Relaxed structures: P3221 SiO2(01-11) on Immm K2PtS2(001)

3 cells of SiO2(01-11) on 4 of K2PtS2(001), with [1-101] along [210]; the film is strained by +3.2% and −1.2% in the plane and +0.0% along its normal. The learned potential PET-MAD placed the film on the substrate, for up to three pairs of terminations. DFT then relaxed up to 6 Å on each side of the interface, with the rest of the substrate held and the rest of the film rigid, and the same atoms of each slab alone.

The interface (40 K, 108 O, 20 Pt, 40 S and 54 Si atoms), relaxed in r2SCAN+rVV10:
262
Lattice="7.2203 7.0572 0 -7.2203 7.0572 0 0 0 56" pbc="T T F"
K -1.803 3.534 6.759
K 1.807 3.534 6.759
K -1.803 10.591 6.759
K 1.807 10.591 6.759
S -0.004 1.531 8.283
S -3.614 5.529 8.286
S -0.004 5.529 8.286
S 3.606 5.529 8.286
Pt -5.419 7.059 8.277
Pt -1.809 7.059 8.277
Pt 1.801 7.059 8.277
Pt 5.411 7.059 8.277
S -3.614 8.588 8.283
S -0.004 8.588 8.283
S 3.606 8.588 8.283
S -0.004 12.586 8.286
K -1.811 3.529 10.171
K 1.799 3.529 10.171
K -1.811 10.586 10.171
K 1.799 10.586 10.171
K 0.001 0 11.166
K -3.609 7.057 11.166
K 0.001 7.057 11.166
K 3.611 7.057 11.166
S -1.805 1.993 12.986
S 1.805 1.993 12.986
Pt -3.61 3.529 12.986
Pt 0 3.529 12.986
Pt 3.61 3.529 12.986
S -1.805 5.064 12.986
S 1.805 5.064 12.986
S -1.805 9.05 12.986
S 1.805 9.05 12.986
Pt 0 10.586 12.986
S -1.805 12.121 12.986
S 1.805 12.121 12.986
K 0 0 14.778
K -3.61 7.057 14.778
K 0 7.057 14.778
K 3.61 7.057 14.778
K -1.805 3.529 15.849
K 1.805 3.529 15.849
K -1.805 10.586 15.849
K 1.805 10.586 15.849
S 0 1.536 17.64
S -3.61 5.522 17.64
S 0 5.522 17.64
S 3.61 5.522 17.64
Pt -5.415 7.057 17.64
Pt -1.805 7.057 17.64
Pt 1.805 7.057 17.64
Pt 5.415 7.057 17.64
S -3.61 8.593 17.64
S 0 8.593 17.64
S 3.61 8.593 17.64
S 0 12.579 17.64
K -1.805 3.529 19.431
K 1.805 3.529 19.431
K -1.805 10.586 19.431
K 1.805 10.586 19.431
K 0 0 20.503
K -3.61 7.057 20.503
K 0 7.057 20.503
K 3.61 7.057 20.503
S -1.805 1.993 22.294
S 1.805 1.993 22.294
Pt -3.61 3.529 22.294
Pt 0 3.529 22.294
Pt 3.61 3.529 22.294
S -1.805 5.064 22.294
S 1.805 5.064 22.294
S -1.805 9.05 22.294
S 1.805 9.05 22.294
Pt 0 10.586 22.294
S -1.805 12.121 22.294
S 1.805 12.121 22.294
K -3.602 6.98 23.968
K -0.043 7.054 24.004
K -0.006 14.062 24.011
K 3.61 7.143 24.195
K 1.852 3.472 25.095
K -1.903 3.573 25.194
K -1.613 10.616 25.17
K 1.868 10.762 25.35
S -3.467 8.609 26.441
S -0.01 1.594 26.525
S 0.198 8.462 26.642
Pt -5.353 7.184 26.736
S 3.589 8.619 26.935
S 0.039 12.745 27.034
S -3.529 5.676 27.055
Pt -1.74 7.195 27.156
Pt 5.469 7.228 27.222
Pt 1.874 7.271 27.718
S 3.8 6.002 28.451
S -0.107 6.069 28.54
K -0.825 10.232 28.72
K 2.023 2.849 28.793
K -1.872 3.12 28.99
K 1.904 12.205 29.376
O -3.095 9.599 30.035
O 1.503 9.689 29.987
O -0.153 1.745 30.232
Si 4 6.595 30.511
Si -0.681 6.596 30.576
O 3.641 8.142 30.812
O -1.85 5.514 30.999
O -1.138 8.074 31.006
Si 2.591 9.399 31.049
O -3.612 3.681 31.151
O 5.461 6.231 31.172
Si -2.131 9.374 31.216
O 1.327 3.61 31.325
O 3.061 5.573 31.352
O -1.075 10.673 31.388
O 0.565 6.203 31.531
Si 0.433 2.253 31.563
O 0.67 12.656 31.747
Si -3.029 4.949 31.928
Si 1.645 5.074 31.899
Si -0.896 12.162 31.907
O -4.103 6.177 32.108
O -5.799 8.176 32.327
Si -5.573 6.629 32.486
O 2.068 9.234 32.604
O -2.801 9.261 32.704
O -0.569 2.646 32.812
O -2.712 4.555 33.462
O 1.699 4.927 33.513
O -0.98 12.139 33.554
Si 1.786 9.293 34.155
O -5.954 6.366 34.271
Si -2.998 9.326 34.269
Si -0.644 2.362 34.381
O -1.181 6.378 34.505
O 3.647 6.381 34.507
O 0.754 8.133 34.584
O 5.558 8.192 34.649
O 1.183 10.777 34.571
Si 0.191 12.031 34.638
Si 2.755 5.038 34.706
O -4.001 8.087 34.656
O 3.671 3.695 34.799
Si -1.93 4.979 34.798
O 0.757 1.865 35.032
O 3.118 8.994 35.036
O -1.632 8.995 35.067
O -0.977 3.729 35.181
Si -5.432 7.745 35.246
Si -0.648 7.72 35.23
Si 4.128 7.74 35.234
O -2.922 5.171 36.059
O 1.892 5.171 36.059
O -0.515 12.229 36.059
O -5.33 7.373 36.803
O -0.517 7.373 36.803
O 4.297 7.373 36.803
Si -2.984 4.921 37.655
Si 1.829 4.921 37.655
Si -0.577 11.978 37.655
O -1.082 1.884 37.832
O -3.488 8.941 37.832
O 1.325 8.941 37.832
O 0.874 3.652 37.957
O -1.533 10.71 37.957
O 3.281 10.71 37.957
Si -4.392 7.617 38.091
Si 0.422 7.617 38.091
Si 5.235 7.617 38.091
O -1.532 4.527 38.227
O 3.282 4.527 38.227
O 0.875 11.584 38.227
O -3.484 6.295 38.349
O 1.329 6.295 38.349
O 6.142 6.295 38.349
Si -0.578 3.256 38.529
Si -2.985 10.313 38.529
Si 1.828 10.313 38.529
O -5.328 7.859 39.38
O -0.515 7.859 39.38
O 4.299 7.859 39.38
O -0.517 3.003 40.124
O -2.923 10.06 40.124
O 1.89 10.06 40.124
Si -5.391 7.608 40.976
Si -0.577 7.608 40.976
Si 4.236 7.608 40.976
O -3.488 4.571 41.153
O 1.325 4.571 41.153
O -1.082 11.629 41.153
O -6.346 6.34 41.278
O -1.533 6.34 41.278
O 3.281 6.34 41.278
Si 0.422 3.247 41.412
Si -1.985 10.304 41.412
Si 2.828 10.304 41.412
O -3.938 7.214 41.548
O 0.875 7.214 41.548
O 5.689 7.214 41.548
O 1.329 1.925 41.67
O -1.078 8.983 41.67
O 3.736 8.983 41.67
Si -2.985 5.943 41.85
Si 1.829 5.943 41.85
Si -0.578 13.001 41.85
O -0.515 3.489 42.701
O -2.922 10.546 42.701
O 1.892 10.546 42.701
O -2.923 5.69 43.445
O 1.89 5.69 43.445
O -0.517 12.747 43.445
Si -0.59 3.203 44.287
O -5.827 7.213 44.343
O -1.014 7.213 44.343
O 3.8 7.213 44.343
Si -2.996 10.26 44.287
Si 1.817 10.26 44.287
O -1.576 1.97 44.538
O -3.983 9.027 44.538
O 0.831 9.027 44.538
Si -1.958 5.955 44.697
Si 2.855 5.955 44.697
Si 0.448 13.012 44.697
O 0.844 2.789 44.878
O -1.563 9.846 44.878
O 3.25 9.846 44.878
O -1.096 4.578 45.094
O 3.717 4.578 45.094
Si -5.401 8.567 45.146
Si -0.588 8.567 45.146
Si 4.226 8.566 45.146
O 1.311 11.635 45.094
O -2.882 6.328 45.952
O 1.932 6.328 45.952
O -0.475 13.385 45.952
O -5.355 8.192 46.693
O -0.541 8.192 46.693
O 4.272 8.192 46.693
O -1.05 2.705 47.46
Si -3.085 6.008 47.52
Si 1.728 6.008 47.52
O -3.457 9.762 47.46
O 1.357 9.762 47.46
Si -0.679 13.065 47.52
Si -0.714 4.209 47.606
Si 4.099 4.209 47.606
O -4.04 4.678 47.554
O 0.773 4.678 47.554
Si 1.692 11.266 47.606
O -1.634 11.735 47.554
O -1.677 5.374 48.064
O 3.136 5.374 48.064
Si -4.568 8.601 48.099
Si 0.245 8.601 48.099
Si 5.059 8.601 48.099
O 0.729 12.431 48.064
O -3.611 7.255 48.333
O 1.202 7.255 48.333
O 6.016 7.255 48.333
O 1.817 2.117 49.242
O -0.589 9.174 49.242
O 4.224 9.174 49.242

The strained slab of P3221 SiO2(01-11) alone (108 O and 54 Si atoms), relaxed in r2SCAN+rVV10:
162
Lattice="7.2203 7.0572 0 -7.2203 7.0572 0 0 0 32" pbc="T T F"
O 3.317 8.011 6.619
O -2.8 8.53 6.627
O -0.755 1.782 6.724
O 5.509 6.115 7.389
O -3.413 3.543 7.472
O 1.243 3.603 7.471
Si 4.091 6.853 7.541
O -1.063 10.549 7.506
O 3.111 5.568 7.669
Si -2.047 9.224 7.749
Si 0.247 2.296 7.753
O -1.686 5.558 7.874
Si 3.355 9.088 7.861
O 0.719 12.526 7.87
Si -0.823 12.016 8.054
Si -3.075 4.87 8.3
Si 1.791 4.874 8.256
O -4.123 6.096 8.387
O 0.758 6.144 8.391
O -5.924 8.14 8.414
Si -5.614 6.612 8.523
Si -0.727 6.607 8.581
O -0.973 8.152 8.575
O 4.208 7.986 8.774
O 2.024 9.351 8.801
O -2.923 9.747 9.08
O -0.486 2.806 9.174
O -0.899 12.012 9.719
O 2.045 4.473 9.804
O -2.884 4.412 9.852
Si 1.819 9.294 10.398
O -1.109 6.308 10.533
O -5.971 6.358 10.488
Si -2.999 9.378 10.614
Si -0.543 2.37 10.691
O 3.761 6.269 10.791
O 0.832 8.067 10.818
O -3.945 8.05 10.858
O 1.203 10.738 10.888
Si 0.222 12.026 10.858
Si -1.947 4.876 11.05
O 5.7 8.183 11.024
Si 2.915 4.915 11.064
O 3.179 8.943 11.203
O 0.885 1.906 11.274
O -1.589 8.916 11.262
Si -5.394 7.701 11.437
Si -0.589 7.702 11.438
Si 4.213 7.698 11.419
O -0.93 3.735 11.515
O -3.41 10.682 11.485
O -2.925 5.176 12.274
O 1.888 5.176 12.274
O -0.518 12.233 12.274
O -5.334 7.378 13.018
O -0.52 7.378 13.018
O 4.293 7.378 13.018
Si -2.988 4.926 13.87
Si 1.826 4.926 13.87
Si -0.581 11.983 13.87
O -1.085 1.889 14.047
O -3.492 8.946 14.047
O 1.321 8.946 14.047
O 0.87 3.657 14.172
O -1.536 10.714 14.172
O 3.277 10.714 14.172
Si -4.395 7.622 14.306
Si 0.418 7.622 14.306
Si 5.232 7.622 14.306
O -1.535 4.531 14.442
O 3.278 4.531 14.442
O 0.872 11.589 14.442
O -3.488 6.3 14.564
O 1.325 6.3 14.564
O 6.139 6.3 14.564
Si -0.582 3.261 14.744
Si -2.988 10.318 14.744
Si 1.825 10.318 14.744
O -5.332 7.863 15.595
O -0.518 7.863 15.595
O 4.295 7.863 15.595
O -0.52 3.008 16.339
O -2.927 10.065 16.339
O 1.887 10.065 16.339
Si -5.394 7.613 17.191
Si -0.581 7.613 17.191
Si 4.232 7.613 17.191
O -3.492 4.576 17.368
O 1.321 4.576 17.368
O -1.085 11.633 17.368
O -6.35 6.344 17.493
O -1.536 6.344 17.493
O 3.277 6.344 17.493
Si 0.418 3.252 17.627
Si -1.989 10.309 17.627
Si 2.825 10.309 17.627
O -3.942 7.219 17.763
O 0.872 7.219 17.763
O 5.685 7.218 17.763
O 1.325 1.93 17.885
O -1.081 8.987 17.885
O 3.732 8.987 17.885
Si -2.988 5.948 18.065
Si 1.825 5.948 18.065
Si -0.582 13.005 18.065
O -0.518 3.493 18.916
O -2.925 10.55 18.916
O 1.888 10.55 18.916
O -2.927 5.695 19.66
O 1.887 5.695 19.66
O -0.52 12.752 19.66
Si -0.593 3.208 20.502
Si -3 10.265 20.502
Si 1.814 10.265 20.502
O -5.831 7.218 20.558
O -1.017 7.218 20.558
O 3.796 7.218 20.558
O -1.58 1.975 20.754
O -3.986 9.032 20.754
O 0.827 9.032 20.754
Si -1.962 5.959 20.912
Si 2.852 5.959 20.912
Si 0.445 13.017 20.912
O 0.84 2.793 21.094
O -1.566 9.85 21.094
O 3.247 9.85 21.094
O -1.099 4.582 21.309
O 3.714 4.582 21.309
O 1.307 11.64 21.309
Si -5.405 8.571 21.361
Si -0.591 8.571 21.361
Si 4.222 8.571 21.361
O -2.885 6.333 22.167
O 1.928 6.332 22.167
O -0.479 13.39 22.167
O -5.358 8.197 22.908
O -0.545 8.197 22.908
O 4.269 8.197 22.908
O -1.053 2.709 23.675
Si -3.089 6.013 23.735
Si 1.725 6.013 23.735
O -3.46 9.766 23.675
O 1.353 9.766 23.675
Si -0.682 13.07 23.735
Si -0.718 4.214 23.821
Si 4.096 4.214 23.821
O -4.044 4.682 23.77
O 0.769 4.682 23.77
Si 1.689 11.271 23.821
O -1.637 11.74 23.77
O -1.681 5.379 24.279
O 3.133 5.379 24.279
Si -4.572 8.605 24.314
Si 0.242 8.605 24.314
Si 5.055 8.605 24.314
O 0.726 12.436 24.279
O -3.615 7.259 24.548
O 1.199 7.259 24.548
O 6.012 7.259 24.548
O 1.814 2.121 25.457
O -0.593 9.179 25.457
O 4.221 9.179 25.457
